Relaxed surfaces of InPd8B (P3m1)

Miller indices refer to the conventional cell with roughly a = 5.7 Å, c = 20.8 Å. A slab's termination, or an adsorbate's site, needn't be the most stable one. Unless it was free, the lattice is the bulk crystal's, which may come from another functional.

A (0001) slab (4 B, 4 In and 32 Pd atoms), relaxed in PBEsol with the first 22 atoms held:
40
Lattice="5.6549 0 0 -2.8274 4.8973 0 0 0 32.8145" pbc="T T F"
Pd 1.43 0.825 11.837
Pd 4.225 0.825 11.837
Pd 2.827 3.246 11.837
Pd 0 3.265 11.851
Pd 0 1.582 14.053
Pd 2.827 1.632 14.089
Pd -1.457 4.106 14.053
Pd 1.457 4.106 14.053
B 0 3.265 15.198
Pd 0 0 16.357
Pd 2.827 0.041 16.38
Pd 1.449 2.428 16.38
Pd 4.206 2.428 16.38
Pd 1.448 0.836 18.612
Pd 4.207 0.836 18.612
Pd 2.827 3.225 18.612
Pd 0 3.265 18.609
B 0 0 19.761
Pd 2.827 1.632 20.914
Pd 0 1.684 20.948
Pd -1.369 4.055 20.948
Pd 1.369 4.055 20.948
In 2.827 1.632 7.149
Pd 0 1.586 7.221
Pd -1.454 4.104 7.221
Pd 1.454 4.104 7.221
B 0 3.265 8.386
In 0 0 9.605
Pd 2.827 0.033 9.592
Pd 1.443 2.432 9.592
Pd 4.212 2.432 9.592
In 0 0 23.222
Pd -1.39 2.462 23.213
Pd 1.39 2.462 23.213
Pd 0 4.87 23.213
B 2.827 1.632 24.441
Pd 1.374 0.793 25.6
Pd 4.281 0.793 25.6
Pd 2.827 3.311 25.6
In 0 3.265 25.661

A (10-11) slab (12 B, 12 In and 96 Pd atoms), relaxed in PBEsol with the first 48 atoms held:
120
Lattice="5.6549 0 0 2.8274 21.3514 0 0 0 28.3829" pbc="T T F"
Pd 2.827 5.99 11.411
Pd 5.655 5.942 11.451
Pd 1.43 3.612 11.68
Pd 4.225 3.612 11.68
Pd 2.827 1.237 11.937
In 5.655 1.272 11.976
Pd 4.213 20.048 12.191
Pd 7.097 20.048 12.191
Pd 2.827 17.619 12.441
In 5.655 17.561 12.46
Pd 4.265 15.071 12.698
Pd 7.045 15.071 12.698
Pd 5.655 12.677 12.934
Pd 2.827 12.632 12.976
Pd 1.448 10.209 13.223
Pd 4.207 10.209 13.223
B 5.655 21.06 13.285
Pd 5.655 7.823 13.52
Pd 2.827 7.854 13.485
Pd 1.37 5.398 13.761
Pd 4.285 5.398 13.761
B 2.827 16.042 13.779
Pd 5.655 3.044 14.09
Pd 2.827 3.063 14.075
B 5.655 11.136 14.3
Pd 1.387 0.665 14.364
Pd 4.268 0.665 14.364
In 2.827 19.536 14.603
Pd 5.655 19.475 14.623
B 2.827 6.32 14.843
Pd 4.269 17.046 14.871
Pd 7.04 17.046 14.871
Pd 2.827 14.501 15.121
In 5.655 14.476 15.087
Pd 4.197 12.098 15.392
Pd 7.113 12.098 15.392
Pd 2.827 9.64 15.625
Pd 5.655 9.633 15.664
Pd 1.378 7.278 15.928
Pd 4.277 7.278 15.928
Pd 2.827 4.819 16.218
Pd 5.655 4.866 16.177
Pd 1.398 2.489 16.446
Pd 4.257 2.489 16.446
In 2.827 0.149 16.743
Pd 5.655 0.114 16.703
Pd 4.27 18.925 16.958
Pd 7.04 18.925 16.958
In 2.827 2.291 7.264
Pd 5.655 2.426 7.277
Pd 4.272 21.148 7.417
Pd 7.038 21.148 7.417
In 2.827 18.687 7.568
Pd 5.655 18.754 7.66
Pd 4.211 16.204 7.907
Pd 7.099 16.204 7.907
Pd 2.827 13.805 8.142
Pd 5.655 13.797 8.288
B 5.655 0.819 8.455
Pd 4.284 11.34 8.473
Pd 7.026 11.34 8.473
Pd 5.655 8.979 8.726
Pd 2.827 8.959 8.847
Pd 1.464 6.52 8.992
Pd 4.191 6.52 8.992
B 5.655 17.164 8.952
Pd 2.827 4.152 9.306
Pd 5.655 4.215 9.341
B 2.827 12.276 9.51
Pd 1.425 1.795 9.618
Pd 4.23 1.795 9.618
Pd 2.827 20.608 9.849
In 5.655 20.653 9.799
B 5.655 7.439 10.05
Pd 4.21 18.17 10.088
Pd 7.1 18.17 10.088
In 2.827 15.606 10.267
Pd 5.655 15.65 10.36
Pd 4.28 13.232 10.639
Pd 7.03 13.232 10.639
Pd 2.827 10.777 10.912
Pd 5.655 10.765 10.866
Pd 1.441 8.396 11.18
Pd 4.214 8.396 11.18
Pd 5.655 16.494 17.216
In 2.827 16.432 17.277
Pd 4.227 13.958 17.468
Pd 7.083 13.958 17.468
Pd 5.655 11.522 17.742
Pd 2.827 11.592 17.711
Pd 1.391 9.123 17.968
Pd 4.264 9.123 17.968
B 2.827 19.938 18.113
Pd 5.655 6.775 18.231
Pd 2.827 6.738 18.277
Pd 1.442 4.324 18.494
Pd 4.213 4.324 18.494
B 5.655 14.939 18.606
Pd 2.827 1.936 18.725
Pd 5.655 1.954 18.737
B 2.827 10.044 19.089
Pd 4.28 20.86 19.181
Pd 7.029 20.86 19.181
Pd 2.827 18.317 19.383
In 5.655 18.393 19.484
B 5.655 5.266 19.617
Pd 4.208 15.917 19.665
Pd 7.102 15.917 19.665
Pd 5.655 13.364 19.874
In 2.827 13.413 19.965
Pd 4.282 11.009 20.156
Pd 7.027 11.009 20.156
Pd 5.655 8.588 20.312
Pd 2.827 8.56 20.44
Pd 1.447 6.235 20.682
Pd 4.207 6.235 20.682
Pd 2.827 3.854 20.81
Pd 1.437 1.542 20.966
Pd 4.217 1.542 20.966
Pd 5.655 3.8 20.975

A (10-12) slab (12 B, 12 In and 96 Pd atoms), relaxed in PBEsol with the first 44 atoms held:
120
Lattice="5.6549 0 0 0 22.9746 0 0 0 27.4154" pbc="T T F"
Pd 1.44 0.093 11.386
Pd 4.215 0.093 11.386
Pd 0 2.498 11.6
Pd 2.827 2.477 11.611
Pd 1.457 4.848 11.777
Pd 4.198 4.848 11.777
Pd 0 7.308 12.017
Pd 2.827 7.27 12.044
Pd 1.38 9.666 12.249
Pd 4.275 9.666 12.249
Pd 0 12.088 12.51
Pd 2.827 12.14 12.478
Pd 1.437 14.531 12.745
Pd 4.218 14.531 12.745
B 0 5.525 13.026
In 2.827 17.016 13.028
Pd 0 17.077 13.021
Pd 1.385 19.505 13.281
Pd 4.27 19.505 13.281
B 2.827 10.349 13.495
Pd 2.827 22.043 13.559
In 0 22.069 13.605
Pd 1.43 1.445 13.8
Pd 4.225 1.445 13.8
Pd 2.827 3.827 14.031
B 0 15.256 14.004
Pd 0 3.772 14.061
Pd 1.449 6.238 14.287
Pd 4.206 6.238 14.287
Pd 0 8.611 14.481
Pd 2.827 8.597 14.518
B 2.827 20.268 14.561
Pd 1.369 11.063 14.763
Pd 4.286 11.063 14.763
Pd 0 13.47 14.996
In 2.827 13.453 14.958
Pd 1.442 16.012 15.28
Pd 4.213 16.012 15.28
Pd 2.827 18.44 15.541
In 0 18.504 15.534
Pd 1.387 20.98 15.815
Pd 4.268 20.98 15.815
Pd 0 0.39 16.041
Pd 2.827 0.41 16.03
Pd 0 4.598 7.417
Pd 2.827 4.618 7.4
Pd 1.36 6.964 7.382
Pd 4.295 6.964 7.382
Pd 2.827 9.411 7.596
Pd 0 9.387 7.708
Pd 1.458 11.779 7.832
Pd 4.197 11.779 7.832
Pd 0 14.255 8.022
Pd 2.827 14.219 8.163
Pd 1.382 16.651 8.291
Pd 4.273 16.651 8.291
In 0 19.166 8.486
B 2.827 7.636 8.595
Pd 2.827 19.2 8.584
Pd 1.448 21.606 8.834
Pd 4.207 21.606 8.834
In 2.827 1.131 9.028
B 0 12.475 9.043
Pd 0 1.16 9.102
Pd 1.419 3.449 9.41
Pd 4.236 3.449 9.41
B 2.827 17.372 9.512
Pd 0 5.916 9.669
Pd 2.827 5.886 9.684
Pd 1.383 8.344 9.882
Pd 4.272 8.344 9.882
Pd 0 10.724 10.112
Pd 2.827 10.719 10.057
B 0 22.376 10.072
Pd 1.453 13.172 10.348
Pd 4.202 13.172 10.348
In 0 15.572 10.476
Pd 2.827 15.595 10.577
Pd 1.383 18.115 10.835
Pd 4.272 18.115 10.835
Pd 0 20.548 11.106
In 2.827 20.608 11.061
Pd 1.38 2.769 16.192
Pd 4.275 2.769 16.192
Pd 2.827 5.215 16.435
Pd 0 5.185 16.466
Pd 1.442 7.585 16.66
Pd 4.213 7.585 16.66
Pd 0 10.048 16.924
Pd 2.827 9.983 16.938
Pd 1.397 12.414 17.175
Pd 4.258 12.414 17.175
B 2.827 3.427 17.486
In 0 14.873 17.487
Pd 2.827 14.944 17.459
Pd 1.455 17.394 17.685
Pd 4.2 17.394 17.685
B 0 8.242 17.945
Pd 0 19.959 18.053
In 2.827 20.074 18.195
Pd 1.391 22.391 18.17
Pd 4.264 22.391 18.17
Pd 0 1.79 18.393
Pd 2.827 1.7 18.524
B 2.827 13.118 18.489
Pd 1.379 4.168 18.713
Pd 4.276 4.168 18.713
Pd 2.827 6.547 18.84
Pd 0 6.501 18.949
B 0 18.101 18.966
Pd 1.457 8.948 19.195
Pd 4.198 8.948 19.195
Pd 2.827 11.312 19.405
In 0 11.325 19.505
Pd 1.373 13.827 19.732
Pd 4.282 13.827 19.732
Pd 0 16.23 19.912
In 2.827 16.215 20.07
Pd 1.474 18.666 20.199
Pd 4.181 18.666 20.199

A (10-10) slab (12 B, 12 In and 96 Pd atoms), relaxed in PBEsol with the first 59 atoms held:
120
Lattice="5.6549 0 0 0 20.7822 0 0 0 30.6684" pbc="T T F"
Pd 1.44 3.572 12.096
Pd 4.215 3.572 12.096
Pd 1.449 10.368 12.101
Pd 4.206 10.368 12.101
Pd 1.39 17.212 12.067
Pd 4.265 17.212 12.067
Pd 0 14.935 12.846
Pd 0 1.158 12.93
In 2.827 1.213 12.897
Pd 0 8.04 12.947
Pd 2.827 8.077 12.897
Pd 2.827 14.902 12.897
B 2.827 18.405 12.897
Pd 1.43 5.825 13.704
Pd 4.225 5.825 13.704
Pd 1.448 12.599 13.694
Pd 4.207 12.599 13.694
Pd 1.386 19.632 13.729
Pd 4.269 19.632 13.729
In 0 3.615 14.529
Pd 2.827 3.572 14.499
Pd 0 10.345 14.529
Pd 2.827 10.368 14.488
B 0 13.749 14.529
In 0 17.18 14.529
Pd 2.827 17.212 14.556
Pd 1.385 1.158 15.329
Pd 4.27 1.158 15.329
Pd 1.37 8.04 15.32
Pd 4.285 8.04 15.32
Pd 1.458 14.935 15.371
Pd 4.197 14.935 15.371
Pd 0 19.632 16.129
B 2.827 2.393 16.162
Pd 0 5.825 16.18
Pd 2.827 5.839 16.162
B 2.827 9.185 16.162
Pd 0 12.599 16.201
Pd 2.827 12.597 16.162
In 2.827 19.58 16.162
Pd 1.387 3.572 16.993
Pd 4.268 3.572 16.993
Pd 1.378 10.368 16.999
Pd 4.277 10.368 16.999
Pd 1.437 17.212 16.965
Pd 4.218 17.212 16.965
Pd 2.827 14.935 17.743
In 0 1.213 17.794
Pd 2.827 1.158 17.827
Pd 2.827 8.04 17.845
Pd 0 8.077 17.794
Pd 0 14.902 17.794
B 0 18.405 17.794
Pd 1.398 5.825 18.601
Pd 4.257 5.825 18.601
Pd 1.38 12.599 18.591
Pd 4.275 12.599 18.591
Pd 1.442 19.632 18.627
Pd 4.213 19.632 18.627
Pd 1.403 17.099 7.321
Pd 4.252 17.099 7.321
Pd 2.827 14.819 7.917
B 0 18.42 7.973
Pd 0 14.827 8.105
Pd 1.378 12.538 8.824
Pd 4.277 12.538 8.824
Pd 1.445 19.559 8.847
Pd 4.21 19.559 8.847
Pd 0 10.32 9.583
B 2.827 13.719 9.609
In 2.827 17.183 9.623
In 2.827 3.559 9.684
Pd 0 3.657 9.678
Pd 2.827 10.335 9.715
Pd 0 17.187 9.701
Pd 1.451 1.15 10.355
Pd 4.204 1.15 10.355
Pd 1.462 8.017 10.424
Pd 4.193 8.017 10.424
Pd 1.385 14.925 10.492
Pd 4.269 14.925 10.492
B 0 2.348 11.187
B 0 9.167 11.245
In 0 19.611 11.201
Pd 2.827 19.666 11.248
Pd 2.827 5.801 11.28
Pd 0 5.861 11.293
Pd 0 12.586 11.269
Pd 2.827 12.611 11.324
Pd 0 3.56 19.419
In 2.827 3.582 19.449
Pd 0 10.383 19.362
Pd 2.827 10.367 19.417
B 2.827 13.763 19.449
Pd 0 17.269 19.528
In 2.827 17.205 19.594
Pd 1.435 1.192 20.213
Pd 4.22 1.192 20.213
Pd 1.444 8.078 20.178
Pd 4.211 8.078 20.178
Pd 1.361 14.955 20.25
Pd 4.294 14.955 20.25
Pd 2.827 5.807 20.945
Pd 0 5.847 20.957
Pd 0 12.632 20.993
Pd 2.827 19.708 21.01
B 0 2.434 21.149
B 0 9.247 21.063
Pd 2.827 12.652 21.114
In 0 19.561 21.062
Pd 1.448 10.442 21.872
Pd 4.206 10.442 21.872
Pd 1.44 3.591 21.974
Pd 4.215 3.591 21.974
Pd 2.827 8.166 22.539
Pd 0 1.024 22.62
In 2.827 1.284 22.627
Pd 0 8.152 22.729
Pd 1.439 5.964 23.228
Pd 4.216 5.964 23.228
